Relaxed point defects in In7AlSb8 (F-43m)

Each is one defect in a periodic cell, named by the atoms that it adds and removes. Nearby atoms may have rearranged, and its site needn't be the most stable one. Unless it was free, the lattice is the bulk crystal's, which may come from another functional.

C in place of one Sb atom (Al4CIn28Sb31, charge +1), loosely relaxed in r2SCAN+rVV10:
64
Lattice="0 12.9466 0 -12.9466 0 0 0 0 12.9466" pbc="T T T"
In -3.223 9.724 0.038
Al -6.504 0.069 0.155
In -9.708 3.238 0.152
Al -12.877 6.442 0.155
Sb -4.839 4.778 1.463
Sb -8.17 8.107 1.463
Sb -1.572 1.635 1.606
Sb -1.56 8.05 1.617
Sb -11.311 11.375 1.606
Sb -4.896 11.386 1.617
Sb -7.913 1.8 1.79
Sb -11.146 5.033 1.79
In -3.286 6.396 3.122
In -6.551 9.661 3.122
In -9.621 0.042 3.197
In -3.277 0.108 3.234
In -12.905 3.326 3.197
In -12.838 9.67 3.234
In -6.512 3.863 3.541
In -9.084 6.434 3.541
C -7.208 5.739 4.619
Sb -5.529 7.418 4.577
Sb -11.467 1.479 4.838
Sb -4.928 1.796 4.812
Sb -1.683 4.826 4.831
Sb -11.15 8.018 4.812
Sb -8.12 11.264 4.832
Sb -1.544 11.403 4.834
In -6.477 0.022 6.309
In -12.926 6.469 6.308
In -3.244 3.214 6.536
Al -6.779 6.167 6.514
In -9.732 9.702 6.536
Al -0.031 12.915 6.509
In -3.035 9.912 6.655
In -10.065 2.882 6.773
Sb -1.629 7.973 8.036
Sb -4.975 11.318 8.037
Sb -8.031 1.563 8.095
Sb -1.564 1.554 8.08
Sb -11.385 4.916 8.094
Sb -4.963 4.863 8.071
Sb -8.084 7.983 8.071
Sb -11.392 11.383 8.08
In -3.269 6.425 9.74
In -6.522 9.677 9.74
In -0.048 9.675 9.671
In -3.273 12.899 9.671
In -6.483 3.226 9.773
In -0.009 3.239 9.764
In -9.723 6.465 9.773
In -9.707 12.937 9.764
Sb -4.83 8.117 11.328
Sb -1.64 11.307 11.304
Sb -4.959 1.467 11.371
Sb -11.292 1.653 11.384
Sb -8.135 4.814 11.368
Sb -11.481 7.989 11.371
Sb -1.531 4.922 11.45
Sb -8.023 11.415 11.451
In -3.214 3.119 12.845
In -9.827 9.733 12.845
In -6.467 6.48 12.893
In -0.008 12.938 12.909

C in place of one Sb atom (Al4CIn28Sb31, atomic moments summing to 0.5 μB), relaxed in r2SCAN+rVV10:
64
Lattice="0 12.9466 0 -12.9466 0 0 0 0 12.9466" pbc="T T T"
Al -0.001 6.489 0.01
Al -6.449 12.937 0.01
Sb -1.561 1.515 1.511
Sb -1.58 8.137 1.467
Sb -11.415 11.36 1.513
Sb -4.798 11.36 1.466
Sb -8.038 1.56 1.559
Sb -4.829 4.849 1.602
Sb -11.378 4.903 1.559
Sb -8.07 8.097 1.599
In -9.748 0 3.199
In -3.214 0.013 3.208
In -12.931 3.186 3.197
In -6.469 3.247 3.225
In -9.69 6.476 3.223
In -3.2 6.536 3.196
In -12.932 9.725 3.211
In -6.395 9.738 3.193
Sb -4.847 1.613 4.846
Sb -1.606 4.847 4.844
Sb -11.325 8.093 4.847
Sb -8.087 11.326 4.844
Sb -11.402 1.531 4.928
Sb -8.034 4.908 4.902
Sb -4.906 8.031 4.91
Sb -1.563 11.378 4.902
In -9.691 3.225 6.459
In -3.21 3.204 6.515
In -12.937 6.508 6.513
Al -6.473 6.468 6.483
In -9.735 9.731 6.517
In -3.214 9.698 6.487
In -6.404 12.919 6.514
Al -0.009 12.928 6.528
Sb -4.894 4.905 8.045
Sb -8.037 8.045 8.047
Sb -1.607 1.468 8.134
Sb -8.076 1.599 8.096
Sb -11.319 4.84 8.1
Sb -11.468 11.333 8.135
Sb -1.557 8.184 8.179
Sb -4.741 11.349 8.18
In -9.731 0.001 9.712
In -12.944 3.209 9.711
In -6.393 3.189 9.732
In -9.745 6.538 9.734
In -3.211 6.501 9.695
In -6.446 9.722 9.703
In -0.294 10.024 10.035
In -2.91 12.634 10.031
Sb -8.087 4.845 11.315
Sb -4.749 8.188 11.34
C -1.606 11.326 11.316
Sb -4.815 1.448 11.367
Sb -11.43 1.511 11.368
Sb -1.561 4.907 11.373
Sb -11.483 8.119 11.37
Sb -8.036 11.379 11.375
In -2.904 10.03 12.626
In -0.309 12.616 12.624
In -9.743 3.198 12.929
In -3.211 3.204 12.933
In -6.403 6.517 12.912
In -9.72 9.714 12.937

C in place of one Sb atom (Al8CIn56Sb63, charge -1), relaxed in r2SCAN+rVV10:
128
Lattice="-12.9466 0 12.9466 0 12.9466 12.9466 -12.9466 12.9466 0" pbc="T T T"
In -0.002 0.001 0.004
Sb -1.625 1.619 1.626
Sb -4.851 4.857 1.61
Sb -8.086 8.097 1.617
Sb -11.328 11.322 1.62
In -6.476 3.236 3.24
In -12.963 9.717 3.25
In -9.705 12.947 3.243
Sb -4.843 1.612 4.86
Sb -1.64 4.849 4.857
Sb -8.033 4.91 4.914
Sb -4.903 8.041 4.899
Sb -11.324 8.098 4.861
Sb -8.092 11.302 4.856
Sb -14.508 11.38 4.942
Sb -11.383 14.509 4.911
In -9.707 3.236 6.471
In -12.958 6.527 6.521
Al -6.474 6.483 6.474
In -0.004 6.469 6.467
In -16.193 9.697 6.507
In -9.761 9.729 6.537
In -19.371 12.936 6.524
In -6.484 12.946 6.469
Al -12.942 12.963 6.51
In -16.166 16.132 6.536
Sb -4.911 4.904 8.036
Sb -8.047 8.042 8.045
Sb -8.088 1.612 8.105
Sb -11.337 4.86 8.095
Sb -1.628 8.084 8.09
Sb -4.863 11.32 8.086
Sb -11.485 11.36 8.13
Sb -14.537 14.415 8.141
Sb -8.1 14.56 8.101
Sb -11.335 17.795 8.094
Sb -14.526 8.187 8.193
Sb -17.705 11.363 8.19
In -12.961 3.243 9.723
In -16.193 6.499 9.699
In -9.759 6.524 9.724
In -19.389 9.698 9.701
In -6.491 9.715 9.723
In -9.745 12.941 9.708
In -3.241 12.947 9.704
In -19.357 16.132 9.727
In -12.941 16.149 9.709
In -16.178 19.392 9.719
In -9.705 19.415 9.714
In -13.259 10.028 10.025
In -15.865 12.627 10.03
Sb -11.323 1.62 11.332
Sb -8.089 4.852 11.306
Sb -11.475 8.136 11.344
Sb -4.857 8.083 11.327
C -14.566 11.32 11.327
Sb -1.617 11.324 11.323
Sb -14.508 4.936 11.384
Sb -17.701 8.188 11.366
Sb -20.953 11.382 11.385
Sb -8.056 11.384 11.39
Sb -17.752 14.414 11.358
Sb -11.428 14.459 11.364
Sb -4.905 14.511 11.38
Sb -14.505 17.833 11.389
Sb -8.09 17.799 11.355
Sb -11.379 20.986 11.379
In -15.871 10.028 12.635
In -13.272 12.627 12.624
In -16.171 3.244 12.928
In -19.37 6.525 12.934
Al -12.947 6.527 12.948
In -6.485 6.469 12.948
In -22.645 9.718 12.929
Al -6.482 12.951 12.94
In -9.762 16.132 12.941
Al -12.955 19.425 12.94
In -9.748 9.706 12.95
Al -19.386 12.964 12.952
In -22.652 16.194 12.957
In -16.186 16.15 12.954
In -16.188 22.656 12.953
Sb -14.551 8.135 14.42
Sb -17.765 11.36 14.409
Sb -11.395 4.923 14.499
Sb -11.431 11.372 14.462
Sb -4.915 11.386 14.505
Sb -20.983 14.51 14.511
Sb -14.53 14.462 14.467
Sb -8.044 14.51 14.513
Sb -11.392 17.854 14.501
Sb -14.515 20.986 14.515
Sb -8.104 8.097 14.565
Sb -17.802 17.793 14.56
In -16.17 6.521 16.136
In -19.359 9.727 16.132
In -12.942 9.706 16.145
In -16.189 12.944 16.149
In -9.758 12.936 16.137
In -12.951 16.133 16.133
In -6.47 9.714 16.186
In -25.884 16.191 16.185
In -19.429 16.182 16.187
In -22.659 19.404 16.184
In -16.182 19.416 16.189
In -9.709 19.406 16.182
In -16.175 25.865 16.193
Sb -11.333 8.095 17.792
Sb -14.505 11.384 17.835
Sb -8.089 11.35 17.805
Sb -17.797 14.557 17.796
Sb -14.539 17.8 17.803
Sb -11.382 14.508 17.851
Sb -20.98 17.858 17.862
Sb -17.85 20.989 17.856
In -16.174 9.717 19.399
In -9.708 9.713 19.422
Al -12.956 12.95 19.413
In -22.655 16.183 19.413
In -16.183 16.189 19.423
Al -19.422 19.431 19.42
Sb -11.387 11.387 20.977
Sb -14.513 14.513 20.987
Sb -17.859 17.863 20.981
Sb -20.986 20.988 20.99
In -25.884 22.652 22.647
In -19.415 16.189 22.659
In -22.651 25.869 22.669

Mg in place of one In atom (Al8In55MgSb64, charge -1), relaxed in r2SCAN+rVV10:
128
Lattice="-12.9466 0 12.9466 0 12.9466 12.9466 -12.9466 12.9466 0" pbc="T T T"
In -6.467 6.471 0.005
Sb -4.838 4.857 1.613
Sb -8.093 8.095 1.615
Sb -11.328 11.347 1.609
Sb -1.579 1.655 1.656
In -6.457 3.236 3.237
In -9.704 6.465 3.237
In -12.949 9.732 3.234
In -3.216 6.458 3.273
In -9.731 12.97 3.269
Sb -1.581 4.817 4.823
Sb -8.089 11.326 4.841
Sb -4.83 1.617 4.853
Sb -8.028 4.906 4.91
Sb -4.911 8.035 4.899
Sb -11.325 8.098 4.85
Sb -14.508 11.398 4.91
Sb -11.417 14.516 4.894
In -9.735 16.15 6.443
In -6.461 0.011 6.463
In -9.706 3.239 6.466
In -3.218 3.277 6.462
In -12.946 6.481 6.476
Al -6.473 6.482 6.477
In -0.044 6.463 6.458
In -16.175 9.72 6.453
In -9.707 9.718 6.481
In -3.242 9.705 6.462
Al -12.919 12.959 6.47
In -6.486 12.95 6.474
Sb -4.917 4.905 8.036
Sb -8.046 8.037 8.042
Sb -11.391 11.377 8.041
Sb -14.517 14.514 8.027
Sb -8.089 1.616 8.09
Sb -11.33 4.855 8.093
Sb -14.57 8.097 8.092
Sb -1.617 8.1 8.099
Sb -17.799 11.33 8.086
Sb -4.858 11.332 8.086
Sb -8.094 14.579 8.094
Sb -11.329 17.808 8.071
In -12.953 3.24 9.726
In -9.711 6.481 9.719
In -3.24 6.465 9.705
In -12.933 9.71 9.71
In -6.482 9.712 9.71
In -9.705 12.935 9.702
In -16.177 12.961 9.701
In -3.243 12.954 9.716
In -19.41 16.183 9.709
In -12.95 16.186 9.691
In -9.718 19.422 9.702
Sb -11.324 1.611 11.334
Sb -8.09 4.844 11.325
Sb -17.801 8.093 11.322
Sb -4.855 8.09 11.33
Sb -14.566 11.327 11.323
Sb -1.612 11.325 11.322
Sb -11.326 14.566 11.319
Sb -8.089 17.806 11.325
Sb -14.514 4.913 11.396
Sb -11.389 8.042 11.375
Sb -20.982 11.383 11.382
Sb -8.038 11.384 11.388
Sb -17.855 14.507 11.377
Sb -4.912 14.52 11.38
Sb -14.507 17.854 11.378
Sb -11.379 20.984 11.381
In -6.485 6.476 12.947
In -9.709 9.701 12.934
In -12.946 12.944 12.941
Al -19.432 12.96 12.95
Al -6.471 12.952 12.945
In -16.187 16.184 12.932
In -9.705 16.183 12.949
Al -12.954 19.43 12.946
In -9.734 3.27 12.968
Al -12.923 6.473 12.953
In -16.178 9.706 12.956
In -3.241 9.719 12.952
In -0.039 12.968 12.959
In -3.217 16.147 12.955
Sb -11.422 4.892 14.513
Sb -14.52 8.026 14.51
Sb -17.862 11.384 14.5
Sb -4.916 11.384 14.514
Sb -21.009 14.512 14.511
Sb -8.035 14.514 14.517
Sb -11.384 17.859 14.504
Sb -14.515 20.994 14.517
Sb -8.093 8.095 14.575
Sb -11.329 11.323 14.562
Sb -14.568 14.564 14.564
Sb -17.808 17.8 14.563
In -9.736 6.44 16.142
In -3.212 12.956 16.142
In -19.406 9.708 16.182
In -12.951 9.692 16.181
In -16.186 12.931 16.182
In -9.708 12.949 16.181
Mg -25.854 16.18 16.188
In -19.447 16.184 16.182
In -12.935 16.183 16.182
In -16.189 19.431 16.182
In -19.409 22.657 16.181
Sb -11.327 8.075 17.802
Sb -8.087 11.328 17.803
Sb -17.806 14.565 17.797
Sb -14.565 17.803 17.801
Sb -14.507 11.375 17.855
Sb -11.379 14.508 17.856
Sb -21.005 17.857 17.856
Sb -17.855 20.987 17.857
In -9.716 9.705 19.415
Al -12.954 12.951 19.423
In -16.188 16.185 19.429
Al -19.433 19.424 19.412
Sb -11.383 11.383 20.977
Sb -14.515 14.515 20.994
Sb -17.864 17.863 20.978
Sb -20.99 20.988 20.986
In -19.409 16.184 22.654
In -16.178 19.405 22.658
In -25.88 22.658 22.656
In -19.425 22.661 22.652
In -22.66 25.887 22.657
In -22.664 22.666 25.888

Sn in place of one Sb atom (Al8In56Sb63Sn, charge -1), relaxed in r2SCAN+rVV10:
128
Lattice="-12.9466 0 12.9466 0 12.9466 12.9466 -12.9466 12.9466 0" pbc="T T T"
Sb -1.619 1.619 1.622
Sb -4.853 4.856 1.611
Sb -8.091 8.094 1.615
Sb -11.328 11.327 1.618
Sb -4.851 1.613 4.853
Sb -8.037 4.906 4.911
Sb -1.601 4.853 4.853
Sb -4.906 8.036 4.905
Sb -11.33 8.093 4.853
Sb -8.089 11.342 4.853
Sb -14.505 11.384 4.909
Sb -11.373 14.513 4.927
Al -6.477 6.48 6.476
In -9.707 9.719 6.475
Al -12.947 12.955 6.463
In -16.176 16.186 6.475
Sb -4.912 4.907 8.034
Sb -8.045 8.04 8.044
Sb -11.385 11.39 8.032
Sb -14.51 14.51 8.04
Sb -8.091 1.614 8.095
Sb -11.333 4.856 8.09
Sb -14.574 8.094 8.093
Sb -1.623 8.088 8.092
Sb -17.799 11.319 8.088
Sb -4.861 11.327 8.086
Sb -8.121 14.573 8.078
Sb -11.325 17.775 8.08
In -9.71 6.476 9.719
In -12.931 9.708 9.701
In -6.476 9.711 9.715
In -9.695 12.938 9.702
In -16.185 12.953 9.703
In -3.242 12.95 9.709
In -19.411 16.183 9.717
In -12.952 16.194 9.704
In -16.184 19.411 9.715
Sb -11.324 1.62 11.326
Sb -8.09 4.852 11.34
Sb -17.796 8.092 11.315
Sb -4.864 8.08 11.333
Sb -14.562 11.326 11.323
Sb -1.62 11.324 11.327
Sb -11.328 14.561 11.315
Sb -8.09 17.799 11.309
Sb -14.507 4.908 11.387
Sb -11.387 8.037 11.384
Sb -20.982 11.38 11.385
Sb -8.039 11.38 11.383
Sb -17.852 14.502 11.381
Sb -4.915 14.511 11.375
Sb -14.509 17.852 11.383
Sb -11.38 20.974 11.376
Al -12.947 6.469 12.95
In -9.702 9.705 12.934
Al -6.475 12.946 12.943
In -0.002 12.946 12.946
Al -19.431 12.952 12.946
In -12.945 12.951 12.945
In -16.185 16.187 12.931
In -9.708 16.185 12.941
Al -12.956 19.427 12.944
In -16.185 9.708 12.951
In -22.659 16.181 12.974
In -19.423 19.418 12.978
In -16.189 22.651 12.952
Sb -11.381 4.927 14.512
Sb -14.511 8.039 14.51
Sb -17.857 11.387 14.502
Sb -4.923 11.373 14.509
Sb -20.97 14.511 14.518
Sb -8.046 14.507 14.51
Sb -11.39 17.852 14.501
Sb -14.526 20.975 14.517
Sb -8.126 8.081 14.568
Sb -11.333 11.32 14.557
Sb -14.574 14.56 14.561
Sb -17.808 17.765 14.559
In -16.176 6.475 16.185
In -19.411 9.717 16.184
In -12.952 9.706 16.191
In -16.185 12.934 16.191
In -9.711 12.94 16.184
In -22.662 12.972 16.18
In -25.859 16.177 16.178
In -19.483 16.221 16.225
In -12.945 16.181 16.182
In -6.478 16.18 16.178
In -22.613 19.347 16.23
In -16.215 19.414 16.173
In -9.713 19.409 16.177
In -19.417 22.624 16.173
In -12.961 22.655 16.175
In -16.183 25.873 16.174
Sb -11.327 8.076 17.775
Sb -8.092 11.307 17.797
Sb -17.811 14.563 17.773
Sb -14.58 17.797 17.796
Sb -14.51 11.378 17.855
Sb -11.385 14.504 17.851
Sn -20.951 17.873 17.877
Sb -17.846 20.987 17.864
In -22.611 16.234 19.347
In -16.182 9.711 19.414
Al -12.956 12.947 19.423
In -6.479 12.935 19.415
In -19.42 12.97 19.425
In -16.209 16.176 19.419
In -9.714 16.177 19.412
In -25.874 19.423 19.427
Al -19.43 19.419 19.411
In -12.959 19.417 19.415
In -22.666 22.63 19.419
In -16.179 22.658 19.394
Sb -11.386 11.375 20.973
Sb -14.524 14.513 20.981
Sb -17.856 17.867 20.981
Sb -20.978 20.989 20.992
In -19.412 16.174 22.629
In -22.666 19.421 22.632
In -12.959 16.177 22.656
In -16.179 19.394 22.655
In -25.884 22.651 22.654
In -19.437 22.659 22.655
In -22.663 25.874 22.655
In -16.182 16.174 25.877
In -19.423 19.418 25.882
In -22.664 22.655 25.877

Cu in place of one In atom (Al4CuIn27Sb32, charge -1, atomic moments summing to 0.6 μB), relaxed in r2SCAN+rVV10:
64
Lattice="0 12.9466 0 -12.9466 0 0 0 0 12.9466" pbc="T T T"
In -3.202 3.209 0.029
In -9.746 9.749 0.029
Cu -0.022 12.936 0.05
Sb -1.495 1.495 1.439
Sb -11.459 11.458 1.436
Sb -8.06 1.562 1.545
Sb -11.384 4.887 1.546
Sb -1.557 8.07 1.548
Sb -4.85 4.858 1.614
Sb -8.091 8.099 1.611
Sb -4.876 11.392 1.551
In -3.175 0.071 3.165
In -6.483 3.235 3.218
In -0.034 3.19 3.169
In -9.705 6.457 3.217
In -3.222 6.508 3.22
In -6.441 9.726 3.218
In -12.876 9.769 3.161
In -9.759 12.915 3.168
Sb -4.849 1.613 4.836
Sb -1.615 4.849 4.83
Sb -11.331 8.094 4.83
Sb -8.099 11.333 4.831
Sb -11.404 1.543 4.878
Sb -8.042 4.9 4.902
Sb -4.91 8.039 4.913
Sb -1.55 11.394 4.856
In -9.721 3.223 6.447
In -3.209 9.738 6.437
In -6.47 0.015 6.477
In -3.228 3.238 6.472
In -12.929 6.477 6.473
Al -6.476 6.471 6.473
In -9.712 9.717 6.47
Al -0.01 12.935 6.47
Sb -1.559 1.569 8.043
Sb -4.912 4.901 8.036
Sb -8.046 8.035 8.033
Sb -11.38 11.382 8.043
Sb -8.128 1.597 8.105
Sb -11.345 4.821 8.101
Sb -1.611 8.116 8.096
Sb -4.826 11.337 8.099
In -6.474 3.227 9.705
In -9.718 6.474 9.705
In -3.223 6.466 9.701
In -6.481 9.725 9.698
In -9.785 0.045 9.781
In -12.896 3.166 9.78
In -0.011 9.767 9.768
In -3.174 12.942 9.77
Sb -8.117 4.83 11.33
Sb -4.844 8.105 11.315
Sb -4.912 1.56 11.387
Sb -1.565 4.892 11.369
Sb -11.388 8.034 11.384
Sb -8.055 11.379 11.37
Sb -11.527 1.419 11.503
Sb -1.461 11.482 11.466
In -9.786 3.162 12.88
In -6.474 6.477 12.927
Al -0.012 6.468 12.944
In -3.177 9.772 12.883
Al -6.479 12.934 12.945

Cu in place of one In atom (Al8CuIn55Sb64, charge -2), relaxed in r2SCAN+rVV10:
128
Lattice="-12.9466 0 12.9466 0 12.9466 12.9466 -12.9466 12.9466 0" pbc="T T T"
Cu -0.011 0.02 0.009
In -6.477 6.478 0.011
In -3.171 3.171 0.072
In -9.778 9.779 0.062
Sb -11.505 11.486 1.445
Sb -1.477 1.455 1.481
Sb -4.85 4.842 1.609
Sb -8.113 8.105 1.61
In -3.182 0.052 3.184
In -6.474 3.243 3.247
In -0.065 3.173 3.172
In -9.707 6.468 3.244
In -3.245 6.463 3.246
In -6.478 9.705 3.241
In -12.884 9.776 3.172
In -9.784 12.87 3.164
Sb -4.848 1.608 4.85
Sb -1.609 4.84 4.849
Sb -11.342 8.101 4.841
Sb -8.107 11.34 4.841
Sb -8.041 4.907 4.92
Sb -4.909 8.04 4.91
Sb -14.502 11.386 4.885
Sb -11.384 14.505 4.869
Al -12.947 12.959 6.448
In -9.723 16.164 6.446
In -6.481 0.008 6.482
In -9.711 3.236 6.485
In -3.245 3.243 6.477
In -12.938 6.47 6.48
Al -6.479 6.482 6.478
In -0.012 6.477 6.476
In -16.162 9.722 6.451
In -9.707 9.704 6.47
In -3.241 9.706 6.481
In -6.473 12.935 6.474
Sb -4.92 4.909 8.04
Sb -8.047 8.037 8.048
Sb -11.388 11.386 8.022
Sb -14.515 14.512 8.035
Sb -8.114 1.601 8.116
Sb -11.348 4.832 8.111
Sb -14.57 8.085 8.097
Sb -1.609 8.104 8.113
Sb -17.804 11.319 8.089
Sb -4.841 11.342 8.109
Sb -8.09 14.566 8.092
Sb -11.326 17.799 8.087
In -6.48 3.235 9.712
In -16.164 6.435 9.729
In -9.711 6.457 9.711
In -3.243 6.468 9.709
In -19.441 9.721 9.729
In -12.929 9.707 9.706
In -6.468 9.705 9.708
In -9.705 12.925 9.706
In -16.186 12.951 9.709
In -12.958 16.187 9.709
In -6.441 16.164 9.724
In -9.724 19.436 9.725
In -9.777 0.04 9.779
In -12.883 3.161 9.789
In -0.059 9.777 9.778
In -3.162 12.869 9.788
Sb -8.108 4.832 11.347
Sb -17.798 8.084 11.323
Sb -4.841 8.101 11.342
Sb -14.565 11.322 11.33
Sb -11.324 14.563 11.325
Sb -8.085 17.799 11.324
Sb -14.5 4.873 11.399
Sb -11.38 8.029 11.383
Sb -21.007 11.382 11.393
Sb -8.024 11.384 11.389
Sb -17.858 14.508 11.382
Sb -4.867 14.505 11.387
Sb -14.505 17.864 11.389
Sb -11.38 21.014 11.381
Sb -11.476 1.446 11.485
Sb -1.447 11.48 11.505
In -9.782 3.164 12.889
In -6.479 6.471 12.939
In -9.705 9.707 12.934
In -3.173 9.776 12.889
In -12.947 12.948 12.948
Al -19.446 12.955 12.948
Al -6.452 12.961 12.947
In -16.184 16.184 12.936
Al -12.948 19.457 12.946
Al -12.951 6.461 12.95
In -16.19 9.705 12.962
In -9.708 16.189 12.959
Sb -11.397 4.877 14.5
Sb -14.519 8.031 14.519
Sb -17.871 11.384 14.505
Sb -4.886 11.391 14.501
Sb -21.022 14.502 14.512
Sb -8.037 14.514 14.517
Sb -11.389 17.867 14.504
Sb -14.512 21.014 14.513
Sb -8.094 8.087 14.573
Sb -11.33 11.323 14.566
Sb -14.569 14.562 14.571
Sb -17.807 17.797 14.568
In -9.727 6.437 16.167
In -12.961 9.705 16.192
In -6.446 9.724 16.165
In -16.187 12.922 16.188
In -9.709 12.952 16.188
In -19.444 16.162 16.17
In -12.931 16.185 16.184
In -16.167 19.433 16.169
Sb -11.322 8.085 17.801
Sb -8.089 11.319 17.804
Sb -17.799 14.563 17.802
Sb -14.566 17.796 17.807
Sb -17.848 20.987 17.849
Sb -14.507 11.382 17.871
Sb -11.381 14.509 17.861
Sb -20.981 17.853 17.856
In -9.728 9.723 19.443
Al -12.951 12.956 19.446
In -16.167 16.162 19.447
Al -19.42 19.429 19.419
Sb -11.394 11.385 21.007
Sb -14.51 14.502 21.027
Sb -17.856 17.855 20.98
Sb -20.989 20.987 20.989

Co in place of one Al atom (Al3CoIn28Sb32, atomic moments summing to 2 μB), relaxed in r2SCAN+rVV10:
64
Lattice="0 12.9466 0 -12.9466 0 0 0 0 12.9466" pbc="T T T"
In -12.942 0.003 0.002
In -6.483 6.463 0.002
Al -0.007 6.482 0.015
Al -6.458 12.935 0.016
Sb -8.031 1.577 1.563
Sb -1.621 1.623 1.617
Sb -11.363 4.911 1.562
Sb -4.853 4.861 1.623
Sb -1.583 8.031 1.576
Sb -8.086 8.094 1.625
Sb -11.321 11.323 1.618
Sb -4.909 11.357 1.575
In -9.695 0.021 3.236
In -12.923 3.25 3.235
In -0.005 9.709 3.234
In -3.233 12.937 3.234
In -6.48 3.268 3.261
In -9.674 6.462 3.262
In -3.277 6.531 3.281
In -6.412 9.665 3.282
Sb -1.634 4.855 4.842
Sb -8.091 11.308 4.84
Sb -11.385 1.56 4.911
Sb -4.858 1.616 4.855
Sb -11.323 8.087 4.855
Sb -1.577 11.366 4.907
Sb -7.975 4.967 4.957
Sb -5.019 7.922 5.011
In -9.678 3.265 6.421
In -3.273 9.669 6.417
In -3.246 3.255 6.495
Co -6.51 6.431 6.512
In 0.001 6.465 6.472
In -9.685 9.695 6.497
In -6.481 12.942 6.473
Al -0.007 12.935 6.466
Sb -1.557 1.57 8.032
Sb -4.958 4.957 7.961
Sb -7.984 7.982 7.962
Sb -11.371 11.385 8.032
Sb -8.088 1.637 8.083
Sb -11.304 4.858 8.082
Sb -1.624 8.094 8.081
Sb -4.85 11.315 8.08
In -9.693 0.008 9.7
In -3.231 0.022 9.703
In -12.934 3.251 9.698
In -6.41 3.262 9.676
In -9.681 6.534 9.677
In -3.251 6.452 9.673
In -12.922 9.715 9.704
In -6.49 9.689 9.676
Sb -11.326 1.618 11.327
Sb -8.085 4.858 11.288
Sb -4.868 8.071 11.31
Sb -1.624 11.322 11.321
Sb -4.918 1.558 11.384
Sb -1.561 4.915 11.366
Sb -11.388 8.024 11.384
Sb -8.028 11.38 11.368
In -3.231 3.25 12.928
In -9.685 3.255 12.934
In -9.697 9.712 12.928
In -3.24 9.7 12.942

Co in place of one Al atom (Al3CoIn28Sb32, charge +2, atomic moments summing to 1.9 μB), relaxed in r2SCAN+rVV10:
64
Lattice="0 12.9466 0 -12.9466 0 0 0 0 12.9466" pbc="T T T"
In -6.466 6.482 0.008
Al -0.008 6.478 0.013
Al -6.463 12.934 0.012
Sb -8.034 1.578 1.56
Sb -1.62 1.62 1.62
Sb -11.363 4.906 1.558
Sb -4.851 4.851 1.628
Sb -1.582 8.033 1.573
Sb -8.095 8.095 1.63
Sb -11.322 11.323 1.624
Sb -4.908 11.359 1.571
In -9.692 0.031 3.233
In -12.916 3.254 3.232
In -0.003 9.711 3.231
In -3.23 12.939 3.229
In -6.492 3.27 3.255
In -9.671 6.447 3.255
In -3.262 6.533 3.274
In -6.407 9.681 3.276
Sb -4.863 1.618 4.85
Sb -11.328 8.072 4.849
Sb -11.386 1.563 4.914
Sb -1.628 4.859 4.855
Sb -8.088 11.319 4.85
Sb -1.578 11.365 4.904
Sb -7.961 4.979 4.979
Sb -5.025 7.915 5.01
In -9.667 3.272 6.422
In -3.271 9.672 6.401
In -6.46 0.006 6.486
In -3.254 3.265 6.476
Co -6.499 6.444 6.526
In -12.937 6.478 6.492
In -9.68 9.688 6.472
Al -0.003 12.941 6.46
Sb -1.571 1.575 8.026
Sb -4.969 4.954 7.978
Sb -7.989 7.975 7.976
Sb -11.37 11.371 8.027
Sb -8.09 1.629 8.087
Sb -11.307 4.846 8.087
Sb -1.643 8.094 8.082
Sb -4.848 11.301 8.081
In -3.229 0.021 9.693
In -12.944 3.251 9.695
In -6.414 3.262 9.691
In -3.255 6.449 9.675
In -9.681 6.53 9.691
In -12.925 9.715 9.695
In -6.492 9.688 9.675
In -9.692 12.944 9.696
Sb -11.332 1.612 11.315
Sb -8.09 4.854 11.305
Sb -4.864 8.078 11.311
Sb -1.624 11.322 11.317
Sb -4.917 1.549 11.383
Sb -1.566 4.91 11.367
Sb -11.395 8.024 11.382
Sb -8.031 11.375 11.368
In -12.937 0.006 12.943
In -9.696 3.244 12.933
In -3.225 3.247 12.922
In -9.699 9.719 12.922
In -3.232 9.708 12.943

Co in place of one Al atom (Al3CoIn28Sb32, charge -2, atomic moments summing to 1.9 μB), relaxed in r2SCAN+rVV10:
64
Lattice="0 12.9466 0 -12.9466 0 0 0 0 12.9466" pbc="T T T"
In -6.48 6.464 0.002
Al -0.006 6.467 0.006
Al -6.473 12.934 0.007
Sb -8.027 1.576 1.564
Sb -1.623 1.621 1.621
Sb -4.859 4.847 1.641
Sb -11.366 4.915 1.565
Sb -1.564 8.032 1.564
Sb -8.097 8.086 1.642
Sb -11.321 11.321 1.621
Sb -4.906 11.376 1.565
In -9.698 0.012 3.239
In -12.931 3.244 3.24
In -12.945 9.697 3.242
In -3.244 12.944 3.245
In -6.537 3.281 3.292
In -9.661 6.407 3.293
In -3.258 6.521 3.256
In -6.42 9.685 3.257
Sb -11.394 1.548 4.918
Sb -4.861 1.629 4.86
Sb -1.645 4.842 4.857
Sb -11.315 8.084 4.862
Sb -8.1 11.299 4.856
Sb -1.565 11.375 4.906
Sb -7.935 5.007 5.024
Sb -4.952 7.99 4.951
In -9.672 3.272 6.384
Co -6.419 6.522 6.422
In -3.259 9.686 6.42
In -3.294 3.28 6.539
In -0.007 6.463 6.475
In -9.661 9.649 6.539
In -6.48 12.937 6.476
Al -0.008 12.934 6.472
Sb -5.024 5.006 7.938
Sb -7.936 7.917 7.936
Sb -1.564 1.575 8.027
Sb -11.368 11.378 8.028
Sb -8.081 1.654 8.081
Sb -11.289 4.862 8.081
Sb -1.642 8.086 8.096
Sb -4.86 11.302 8.098
In -9.688 0.006 9.688
In -3.241 0.012 9.697
In -12.936 3.254 9.687
In -6.385 3.269 9.672
In -3.293 6.408 9.662
In -9.674 6.559 9.672
In -6.538 9.65 9.66
In -12.933 9.702 9.698
Sb -11.323 1.62 11.322
Sb -8.084 4.86 11.285
Sb -4.861 8.085 11.315
Sb -1.621 11.323 11.323
Sb -4.918 1.548 11.394
Sb -1.565 4.915 11.366
Sb -11.395 8.026 11.394
Sb -8.027 11.377 11.368
In -3.242 3.246 12.931
In -9.688 3.254 12.935
In -9.698 9.702 12.931
In -3.243 9.698 12.945
In -12.945 12.945 12.944
